Relaxed structures from a DFT study of interstitial F at the 90° Shockley partial in Si (Fd-3m)

They can include metastable forms and reference structures, such as a clean host or a free molecule. Learned potentials proposed many of the starting structures, and made any amorphous part.

The defect in the dipole's cell (FSi576, charge -1), relaxed in r2SCAN:
577
Lattice="18.8602 -18.9094 0.0129 21.0645 18.9094 -0.0214 0 0 15.3992" pbc="T T T"
Si 19.64 -16.149 0.017
Si 21.83 -15.348 0.019
Si 15.07 -12.991 0.008
Si 21.736 -12.991 0.013
Si 17.291 -12.201 0.013
Si 23.922 -12.162 0.013
Si 10.553 -9.849 0.009
Si 17.256 -9.838 0.011
Si 23.891 -9.82 0.009
Si 19.479 -9.055 0.011
Si 19.507 -6.696 0.012
Si 26.113 -6.7 0.002
Si 8.265 -5.878 0.007
Si 15.067 -5.896 0.005
Si 21.731 -5.905 0.01
Si 28.328 -5.938 0.024
Si 28.361 -3.593 0.02
Si 15.169 -3.533 0.006
Si 21.834 -3.549 0.012
Si 3.681 -2.756 0.02
Si 17.437 -2.758 0.007
Si 24.063 -2.752 0.003
Si 17.753 -0.413 0.017
Si 1.084 0.397 0.033
Si 19.987 0.397 0.001
Si 20.279 2.744 0.008
Si 34.02 2.718 -0.008
Si 7.345 2.792 0.001
Si 13.758 2.89 0.018
Si 22.525 3.546 0.005
Si 15.969 3.598 0.009
Si 36.229 3.554 -0.004
Si 16.027 5.934 0.013
Si 22.633 5.903 0.004
Si 18.238 6.704 0.006
Si 24.872 6.685 0.003
Si 11.642 9.061 -0.005
Si 18.255 9.051 0.009
Si 24.902 9.051 0.001
Si 13.849 9.824 0.031
Si 20.462 9.847 0
Si 27.134 9.838 0.009
Si 20.425 12.203 -0.001
Si 27.109 12.212 -0.001
Si 16.016 12.94 -0.006
Si 22.634 12.995 -0.004
Si 22.537 15.354 -0.006
Si 18.098 16.133 -0.008
Si 30.577 -2.87 0.144
Si 3.351 -0.397 0.082
Si 7.636 0.429 0.071
Si 13.821 12.16 0.065
Si 13.36 0.607 0.264
Si 31.168 -0.625 0.532
Si 11.146 0.615 1.255
Si 33.325 -0.592 1.665
Si 11.725 -3.425 1.805
Si 10.588 2.866 1.76
Si 16.319 -16.146 1.938
Si 18.521 -15.345 1.942
Si 18.418 -12.989 1.937
Si 25.025 -12.959 1.923
Si 13.9 -12.242 1.931
Si 20.626 -12.199 1.936
Si 13.893 -9.853 1.925
Si 20.589 -9.844 1.933
Si 27.182 -9.818 1.909
Si 16.129 -9.06 1.937
Si 29.402 -9.094 1.93
Si 9.434 -9.035 1.938
Si 22.797 -9.044 1.935
Si 29.389 -6.772 1.939
Si 16.162 -6.687 1.94
Si 22.819 -6.694 1.934
Si 9.439 -6.633 1.927
Si 18.405 -5.909 1.938
Si 25.034 -5.911 1.928
Si 11.688 -5.822 1.867
Si 25.118 -3.559 1.929
Si 4.837 -3.532 1.948
Si 18.512 -3.548 1.942
Si 33.737 -2.884 1.931
Si 20.756 -2.751 1.933
Si 14.058 -2.704 1.909
Si 21.057 -0.403 1.921
Si 27.572 -0.443 1.873
Si 23.324 0.394 1.874
Si 37.701 0.403 1.917
Si 29.718 0.516 1.877
Si 16.985 2.749 1.939
Si 23.635 2.741 1.919
Si 4.078 2.761 1.933
Si 30.38 2.78 1.926
Si 32.747 3.418 1.899
Si 19.212 3.542 1.935
Si 25.92 3.501 1.91
Si 6.231 3.608 1.905
Si 12.724 3.726 1.923
Si 32.727 5.827 1.908
Si 19.312 5.896 1.931
Si 25.999 5.875 1.918
Si 12.742 6.034 1.933
Si 28.254 6.641 1.95
Si 14.959 6.734 1.937
Si 21.535 6.696 1.928
Si 8.344 6.768 1.863
Si 28.272 9.037 1.933
Si 14.957 9.063 1.95
Si 21.565 9.056 1.927
Si 17.157 9.844 1.932
Si 23.788 9.848 1.924
Si 17.116 12.188 1.931
Si 23.76 12.213 1.923
Si 19.309 12.987 1.924
Si 25.983 13.012 1.925
Si 19.206 15.339 1.917
Si 21.393 16.143 1.916
Si 21.076 18.502 1.927
Si 31.581 -6.003 2.029
Si 27.343 -2.803 1.952
Si 7.062 -2.704 1.955
Si 14.543 -0.378 2.009
Si 4.483 0.415 2.001
Si 16.76 0.396 1.963
Si 31.563 -3.671 2.088
Si 6.797 -0.337 2.107
Si 11.246 -0.343 3.463
F 30.22 0.255 3.582
Si 34.229 0.341 3.693
Si 9.476 3.683 3.695
Si 26.082 -9.071 3.842
Si 12.776 -9.028 3.843
Si 12.793 -6.631 3.822
Si 10.665 -2.648 3.753
Si 24.315 -0.412 3.829
Si 36.551 -0.418 3.787
Si 1.102 0.405 3.845
Si 26.542 0.383 3.796
Si 33.967 2.709 3.818
Si 13.7 2.779 3.829
Si 22.537 3.541 3.844
Si 36.198 3.531 3.829
Si 22.643 5.903 3.847
Si 9.453 6.008 3.765
Si 31.612 6.643 3.847
Si 24.886 6.688 3.841
Si 24.919 9.062 3.843
Si 20.416 12.193 3.848
Si 27.152 12.256 3.844
Si 22.623 12.986 3.845
Si 22.519 15.342 3.84
Si 18.099 16.145 3.84
Si 19.646 -16.146 3.867
Si 21.833 -15.343 3.869
Si 15.057 -13.011 3.853
Si 21.732 -12.993 3.861
Si 17.282 -12.216 3.859
Si 23.925 -12.195 3.858
Si 10.551 -9.865 3.858
Si 17.254 -9.852 3.857
Si 23.882 -9.852 3.857
Si 19.478 -9.064 3.858
Si 19.509 -6.706 3.857
Si 26.074 -6.743 3.855
Si 28.29 -6.044 3.862
Si 15.05 -5.872 3.863
Si 21.731 -5.907 3.857
Si 8.327 -5.8 3.861
Si 28.293 -3.736 3.879
Si 21.833 -3.554 3.853
Si 34.807 -3.611 3.882
Si 15.127 -3.498 3.87
Si 8.316 -3.386 3.853
Si 3.656 -2.765 3.863
Si 24.058 -2.761 3.851
Si 17.415 -2.747 3.867
Si 3.335 -0.405 3.869
Si 17.734 -0.402 3.923
Si 13.444 0.422 3.9
Si 20 0.393 3.874
Si 20.291 2.742 3.855
Si 27 2.711 3.871
Si 7.301 2.893 3.856
Si 15.919 3.548 3.859
Si 29.37 5.824 3.9
Si 16.005 5.901 3.86
Si 18.22 6.683 3.853
Si 11.647 6.771 3.854
Si 18.244 9.034 3.852
Si 11.637 9.091 3.862
Si 13.855 9.815 3.88
Si 20.452 9.836 3.851
Si 27.156 9.865 3.85
Si 13.835 12.14 3.915
Si 16.015 12.954 3.864
Si 29.329 3.419 3.951
Si 30.442 -2.919 4.057
Si 7.712 0.604 4.123
Si 29.874 -0.826 4.996
Si 9.917 0.607 5.123
Si 27.604 -0.628 5.617
Si 10.455 2.851 5.627
Si 11.715 -3.434 5.737
Si 33.409 -0.448 5.735
Si 37.69 0.394 5.704
Si 8.358 6.747 5.716
Si 21.099 18.509 5.74
Si 16.292 -16.156 5.781
Si 18.502 -15.358 5.788
Si 18.407 -13 5.787
Si 25.023 -12.945 5.796
Si 13.932 -12.212 5.78
Si 20.617 -12.211 5.787
Si 20.577 -9.857 5.786
Si 13.907 -9.836 5.767
Si 27.188 -9.83 5.763
Si 16.141 -9.054 5.78
Si 22.784 -9.065 5.782
Si 29.395 -9.069 5.798
Si 9.433 -9.043 5.784
Si 16.172 -6.688 5.777
Si 22.796 -6.72 5.786
Si 29.384 -6.746 5.811
Si 9.438 -6.643 5.782
Si 25.006 -5.953 5.783
Si 18.412 -5.912 5.781
Si 11.682 -5.831 5.761
Si 18.523 -3.556 5.78
Si 25.044 -3.621 5.791
Si 4.821 -3.549 5.778
Si 27.252 -2.923 5.794
Si 20.766 -2.755 5.78
Si 33.697 -2.807 5.794
Si 7.031 -2.707 5.768
Si 14.02 -2.698 5.818
Si 21.071 -0.41 5.788
Si 4.323 0.409 5.819
Si 16.601 0.403 5.846
Si 23.305 0.404 5.769
Si 16.974 2.743 5.785
Si 23.615 2.75 5.777
Si 4.082 2.773 5.781
Si 19.208 3.535 5.776
Si 25.881 3.534 5.777
Si 32.846 3.501 5.782
Si 6.24 3.63 5.8
Si 12.671 3.579 5.755
Si 12.71 5.926 5.763
Si 19.31 5.894 5.776
Si 25.985 5.897 5.775
Si 32.775 5.878 5.77
Si 14.924 6.691 5.785
Si 21.536 6.688 5.772
Si 28.237 6.666 5.797
Si 14.94 9.032 5.801
Si 21.564 9.048 5.773
Si 28.267 9.051 5.778
Si 17.148 9.812 5.777
Si 23.788 9.836 5.769
Si 17.12 12.155 5.774
Si 23.755 12.2 5.766
Si 19.305 12.985 5.771
Si 25.976 12.997 5.766
Si 19.212 15.342 5.766
Si 21.401 16.146 5.765
Si 31.595 -6.022 5.859
Si 31.575 -3.702 5.934
Si 6.532 -0.372 5.881
Si 14.279 -0.338 5.946
Si 30.621 2.665 5.887
Si 31.272 0.381 6.356
Si 9.821 -0.371 7.31
Si 10.415 -2.679 7.595
Si 26.708 0.348 7.595
Si 34.519 0.362 7.617
Si 9.472 3.674 7.587
Si 9.445 5.997 7.642
Si 19.64 -16.15 7.714
Si 21.829 -15.348 7.716
Si 15.066 -12.999 7.711
Si 21.736 -12.992 7.712
Si 17.286 -12.206 7.714
Si 23.922 -12.162 7.712
Si 10.55 -9.862 7.712
Si 17.253 -9.842 7.711
Si 23.891 -9.821 7.71
Si 12.782 -9.051 7.694
Si 19.477 -9.058 7.711
Si 26.1 -9.04 7.689
Si 12.813 -6.668 7.672
Si 19.503 -6.699 7.712
Si 26.114 -6.699 7.707
Si 8.264 -5.879 7.705
Si 15.065 -5.899 7.704
Si 21.727 -5.907 7.711
Si 28.329 -5.935 7.733
Si 21.825 -3.551 7.714
Si 28.368 -3.589 7.75
Si 34.808 -3.644 7.693
Si 8.191 -3.506 7.696
Si 15.168 -3.535 7.704
Si 3.681 -2.755 7.716
Si 17.436 -2.759 7.705
Si 24.052 -2.756 7.713
Si 17.751 -0.413 7.712
Si 24.411 -0.416 7.66
Si 36.729 -0.415 7.667
Si 1.085 0.397 7.725
Si 19.985 0.396 7.693
Si 20.279 2.743 7.705
Si 27.017 2.702 7.67
Si 34.011 2.7 7.71
Si 7.345 2.791 7.7
Si 13.758 2.89 7.717
Si 29.32 3.437 7.739
Si 22.525 3.545 7.703
Si 36.22 3.546 7.701
Si 15.969 3.597 7.707
Si 29.364 5.834 7.712
Si 16.026 5.934 7.709
Si 22.632 5.902 7.701
Si 31.606 6.648 7.694
Si 11.651 6.736 7.684
Si 18.238 6.705 7.702
Si 24.873 6.683 7.702
Si 24.902 9.049 7.699
Si 11.643 9.059 7.694
Si 18.254 9.052 7.705
Si 13.851 9.814 7.731
Si 20.462 9.847 7.697
Si 27.136 9.833 7.705
Si 20.424 12.202 7.695
Si 27.109 12.208 7.696
Si 16.021 12.931 7.694
Si 22.633 12.995 7.692
Si 22.537 15.354 7.69
Si 18.103 16.129 7.692
Si 3.351 -0.396 7.777
Si 7.635 0.429 7.77
Si 13.828 12.145 7.769
Si 30.588 -2.854 7.886
Si 13.361 0.607 7.962
Si 31.165 -0.627 8.481
Si 11.147 0.615 8.954
Si 33.377 -0.618 9.402
Si 11.725 -3.425 9.504
Si 10.588 2.866 9.459
Si 16.325 -16.147 9.637
Si 18.526 -15.345 9.641
Si 18.42 -12.99 9.635
Si 25.024 -12.96 9.623
Si 13.894 -12.252 9.633
Si 20.627 -12.199 9.635
Si 13.89 -9.861 9.626
Si 20.589 -9.845 9.633
Si 27.182 -9.821 9.61
Si 16.126 -9.063 9.637
Si 29.402 -9.1 9.631
Si 9.432 -9.035 9.636
Si 22.796 -9.044 9.635
Si 29.393 -6.78 9.641
Si 16.16 -6.69 9.64
Si 22.817 -6.695 9.634
Si 9.438 -6.633 9.626
Si 18.402 -5.91 9.638
Si 25.031 -5.911 9.63
Si 11.687 -5.822 9.566
Si 25.113 -3.561 9.634
Si 4.836 -3.53 9.645
Si 18.507 -3.55 9.642
Si 33.752 -2.914 9.641
Si 20.749 -2.752 9.635
Si 14.059 -2.703 9.608
Si 21.037 -0.403 9.62
Si 27.586 -0.432 9.606
Si 23.292 0.397 9.579
Si 37.721 0.403 9.612
Si 16.985 2.75 9.637
Si 23.627 2.741 9.621
Si 4.078 2.761 9.632
Si 32.727 3.388 9.622
Si 19.21 3.542 9.632
Si 25.912 3.503 9.617
Si 6.23 3.607 9.604
Si 12.724 3.725 9.622
Si 32.72 5.805 9.614
Si 19.311 5.897 9.629
Si 25.995 5.876 9.619
Si 12.743 6.032 9.632
Si 28.251 6.64 9.648
Si 14.96 6.729 9.636
Si 21.533 6.697 9.625
Si 8.344 6.765 9.563
Si 28.271 9.037 9.63
Si 14.96 9.056 9.65
Si 21.563 9.056 9.625
Si 17.159 9.84 9.631
Si 23.787 9.849 9.621
Si 17.121 12.183 9.631
Si 23.759 12.213 9.621
Si 19.312 12.984 9.623
Si 25.982 13.014 9.62
Si 19.213 15.334 9.616
Si 21.398 16.142 9.615
Si 21.09 18.501 9.623
Si 31.589 -6.023 9.73
Si 27.328 -2.787 9.668
Si 7.061 -2.703 9.654
Si 14.544 -0.378 9.707
Si 4.481 0.414 9.699
Si 16.761 0.396 9.661
Si 30.378 2.653 9.721
Si 31.573 -3.699 9.809
Si 6.795 -0.337 9.806
Si 29.772 0.357 10.046
Si 11.247 -0.342 11.162
Si 34.296 0.346 11.384
Si 9.476 3.682 11.394
Si 26.083 -9.07 11.541
Si 12.775 -9.026 11.542
Si 12.793 -6.63 11.521
Si 10.665 -2.647 11.451
Si 24.281 -0.407 11.529
Si 36.592 -0.418 11.487
Si 1.105 0.404 11.547
Si 26.493 0.38 11.493
Si 33.99 2.709 11.517
Si 13.701 2.779 11.529
Si 22.53 3.544 11.544
Si 36.213 3.536 11.529
Si 22.639 5.906 11.546
Si 9.453 6.006 11.465
Si 31.608 6.648 11.544
Si 24.88 6.693 11.539
Si 24.916 9.067 11.542
Si 27.151 9.875 11.542
Si 20.417 12.191 11.55
Si 27.149 12.263 11.539
Si 22.623 12.985 11.545
Si 22.52 15.342 11.541
Si 18.111 16.141 11.541
Si 19.649 -16.146 11.566
Si 21.835 -15.342 11.568
Si 15.063 -13.008 11.552
Si 21.733 -12.992 11.561
Si 17.286 -12.214 11.558
Si 23.925 -12.194 11.557
Si 10.55 -9.862 11.556
Si 17.256 -9.85 11.556
Si 23.883 -9.852 11.556
Si 19.479 -9.063 11.557
Si 19.508 -6.705 11.557
Si 26.079 -6.742 11.554
Si 28.295 -6.04 11.559
Si 15.05 -5.871 11.562
Si 21.729 -5.907 11.557
Si 8.326 -5.797 11.559
Si 28.313 -3.732 11.568
Si 21.828 -3.554 11.554
Si 34.823 -3.625 11.588
Si 15.126 -3.498 11.57
Si 8.316 -3.384 11.551
Si 3.657 -2.765 11.563
Si 24.05 -2.758 11.552
Si 17.413 -2.747 11.568
Si 3.337 -0.405 11.57
Si 17.728 -0.401 11.625
Si 13.446 0.422 11.6
Si 19.991 0.395 11.578
Si 20.286 2.744 11.556
Si 26.988 2.705 11.573
Si 7.3 2.893 11.556
Si 15.92 3.547 11.559
Si 29.361 5.841 11.601
Si 16.005 5.9 11.562
Si 18.221 6.683 11.554
Si 11.648 6.768 11.554
Si 18.245 9.033 11.553
Si 11.639 9.087 11.562
Si 13.86 9.806 11.582
Si 20.453 9.835 11.552
Si 13.843 12.128 11.615
Si 16.023 12.944 11.568
Si 30.449 -2.872 11.731
Si 29.316 3.445 11.658
Si 7.71 0.603 11.823
Si 29.883 -0.62 12.225
Si 9.916 0.606 12.823
Si 27.678 -0.608 13.235
Si 10.454 2.851 13.327
Si 11.715 -3.432 13.437
Si 33.438 -0.43 13.395
Si 37.703 0.397 13.411
Si 8.358 6.747 13.415
Si 21.107 18.509 13.447
Si 16.302 -16.153 13.48
Si 18.51 -15.356 13.488
Si 18.411 -12.997 13.486
Si 25.023 -12.945 13.496
Si 13.94 -12.201 13.476
Si 20.62 -12.208 13.487
Si 20.58 -9.853 13.485
Si 13.911 -9.828 13.466
Si 27.19 -9.83 13.461
Si 22.788 -9.06 13.48
Si 29.397 -9.069 13.496
Si 9.432 -9.035 13.48
Si 16.144 -9.049 13.479
Si 16.173 -6.684 13.477
Si 22.802 -6.714 13.483
Si 29.389 -6.747 13.504
Si 9.438 -6.638 13.481
Si 31.597 -6.011 13.545
Si 18.413 -5.91 13.481
Si 25.012 -5.942 13.478
Si 11.683 -5.827 13.46
Si 18.522 -3.554 13.481
Si 25.065 -3.606 13.48
Si 4.821 -3.548 13.479
Si 27.273 -2.891 13.467
Si 20.765 -2.754 13.482
Si 33.699 -2.798 13.482
Si 7.032 -2.706 13.469
Si 14.021 -2.697 13.519
Si 21.062 -0.408 13.493
Si 4.322 0.408 13.522
Si 16.601 0.403 13.55
Si 23.29 0.409 13.471
Si 16.973 2.744 13.487
Si 4.082 2.773 13.482
Si 23.607 2.753 13.476
Si 19.207 3.536 13.479
Si 25.87 3.542 13.469
Si 32.858 3.522 13.468
Si 6.24 3.63 13.5
Si 12.671 3.579 13.455
Si 12.711 5.925 13.465
Si 19.31 5.894 13.479
Si 25.98 5.906 13.472
Si 32.785 5.894 13.463
Si 14.925 6.69 13.488
Si 21.535 6.689 13.474
Si 28.223 6.703 13.481
Si 14.941 9.03 13.505
Si 21.564 9.048 13.474
Si 28.26 9.076 13.472
Si 17.15 9.81 13.481
Si 23.788 9.837 13.471
Si 17.122 12.152 13.48
Si 23.755 12.201 13.468
Si 19.307 12.984 13.474
Si 25.976 12.997 13.467
Si 19.215 15.342 13.47
Si 21.404 16.146 13.468
Si 31.574 -3.69 13.593
Si 6.531 -0.372 13.583
Si 14.28 -0.337 13.647
Si 30.633 2.702 13.555
Si 31.254 0.392 13.79
Si 9.821 -0.371 15.01
Si 26.741 0.35 15.23
Si 10.415 -2.679 15.295
Si 24.432 -0.413 15.338
Si 34.508 0.379 15.3
Si 9.472 3.675 15.287
Si 9.445 5.998 15.342
Si 12.785 -9.043 15.392
Si 26.1 -9.039 15.386
Si 12.815 -6.662 15.372
Si 34.799 -3.632 15.387
Si 8.191 -3.505 15.396
Si 36.718 -0.411 15.365
Si 27.02 2.711 15.353
Si 29.304 3.516 15.368
Si 29.358 5.892 15.386
Si 11.651 6.738 15.385
Si 31.612 6.666 15.384
